Relaxed structures: Al0.1875Ga0.8125N/GaN on Al0.1875Ga0.8125N(10−10)

Each layer is strained to the substrate's lattice, and an alloy is one quasirandom cell.

Bulk GaN, strained in its (10-10) plane (GaN), relaxed in r2SCAN+rVV10:
{"group": "Cmc2_1", "cell": {"a": 3.167, "b": 5.532, "c": 5.142}, "sites": [["Ga", "4a", 0, 0.3337, 0.2485], ["N", "4a", 0, 0.3341, 0.6265]]}

A superlattice of the two layers (6 Al, 58 Ga and 64 N atoms), relaxed in r2SCAN:
128
Lattice="10.284 0 0 0 6.334 0 0 0 22.0294" pbc="T T T"
Ga 3.829 1.589 0.925
N 5.778 1.584 0.906
Ga 9.014 1.586 0.912
Ga 3.829 4.745 0.925
Ga 9.014 4.748 0.912
N 5.778 4.75 0.906
N 0.69 1.587 0.965
N 0.69 4.747 0.965
Al 1.274 0 1.829
N 3.162 0 1.826
Ga 6.422 0 1.818
N 8.369 0 1.818
Al 1.285 3.167 1.835
Ga 6.41 3.167 1.829
N 8.358 3.167 1.823
N 3.181 3.167 1.878
N 0.67 0 3.619
Ga 3.841 0 3.649
N 5.789 0 3.647
N 0.664 3.167 3.617
Ga 9.001 0 3.651
Al 3.835 3.167 3.653
N 5.731 3.167 3.65
Ga 9.003 3.167 3.65
N 3.238 1.618 4.549
N 3.238 4.716 4.549
Ga 1.287 1.586 4.566
Ga 6.41 1.589 4.566
N 8.365 1.585 4.569
Ga 1.287 4.748 4.566
Ga 6.41 4.745 4.566
N 8.365 4.749 4.569
N 0.691 1.581 6.431
Ga 3.828 1.583 6.404
N 5.777 1.584 6.399
Ga 9.012 1.582 6.398
N 0.691 4.753 6.431
Ga 3.828 4.751 6.404
N 5.777 4.75 6.399
Ga 9.012 4.752 6.398
Al 1.284 0 7.303
N 3.179 0 7.35
Ga 6.411 0 7.316
N 8.358 0 7.31
Al 1.272 3.167 7.301
N 3.159 3.167 7.31
Ga 6.422 3.167 7.309
N 8.369 3.167 7.308
N 0.663 0 9.083
Al 3.833 0 9.128
N 5.728 0 9.137
Ga 9.003 0 9.137
N 0.669 3.167 9.088
Ga 3.838 3.167 9.132
N 5.785 3.167 9.138
Ga 9.001 3.167 9.14
N 3.238 1.546 10.031
Ga 1.287 1.58 10.032
Ga 1.287 4.754 10.032
N 3.238 4.788 10.031
Ga 6.409 1.576 10.052
N 8.36 1.581 10.056
Ga 6.409 4.758 10.052
N 8.36 4.753 10.056
N 0.654 1.583 11.871
Ga 3.849 1.579 11.88
N 5.794 1.583 11.892
Ga 8.992 1.583 11.89
N 0.654 4.751 11.871
Ga 3.849 4.755 11.88
N 5.794 4.751 11.892
Ga 8.992 4.751 11.89
Ga 1.279 0 12.807
N 3.222 0 12.816
Ga 6.422 0 12.817
N 8.366 0 12.819
Ga 1.279 3.167 12.804
N 3.223 3.167 12.803
Ga 6.422 3.167 12.814
N 8.366 3.167 12.817
N 0.653 0 14.647
N 0.654 3.167 14.646
Ga 3.85 3.167 14.646
Ga 3.85 0 14.652
N 5.794 0 14.653
Ga 8.993 0 14.655
N 5.793 3.167 14.651
Ga 8.993 3.167 14.654
Ga 1.28 1.584 15.578
N 3.223 1.585 15.579
Ga 6.421 1.584 15.578
N 8.365 1.584 15.581
N 3.223 4.749 15.579
Ga 6.421 4.75 15.578
Ga 1.28 4.75 15.578
N 8.365 4.75 15.581
N 0.653 1.583 17.42
Ga 3.85 1.584 17.417
N 5.793 1.583 17.415
Ga 8.993 1.583 17.418
N 0.653 4.751 17.42
Ga 3.85 4.75 17.418
N 5.793 4.751 17.415
Ga 8.993 4.751 17.418
N 3.224 0 18.348
Ga 6.421 0 18.342
N 8.365 0 18.345
N 3.223 3.167 18.345
Ga 6.422 3.167 18.341
N 8.365 3.167 18.344
Ga 1.28 0 18.352
Ga 1.28 3.167 18.351
N 0.653 0 20.195
Ga 3.851 0 20.187
N 5.796 0 20.179
Ga 8.993 0 20.182
N 0.652 3.167 20.193
Ga 3.852 3.167 20.182
N 5.796 3.167 20.177
Ga 8.992 3.167 20.181
Ga 1.28 1.584 21.127
N 3.223 1.587 21.11
Ga 6.422 1.584 21.106
N 8.37 1.584 21.109
Ga 1.28 4.75 21.127
N 3.223 4.747 21.11
Ga 6.422 4.75 21.106
N 8.37 4.75 21.109
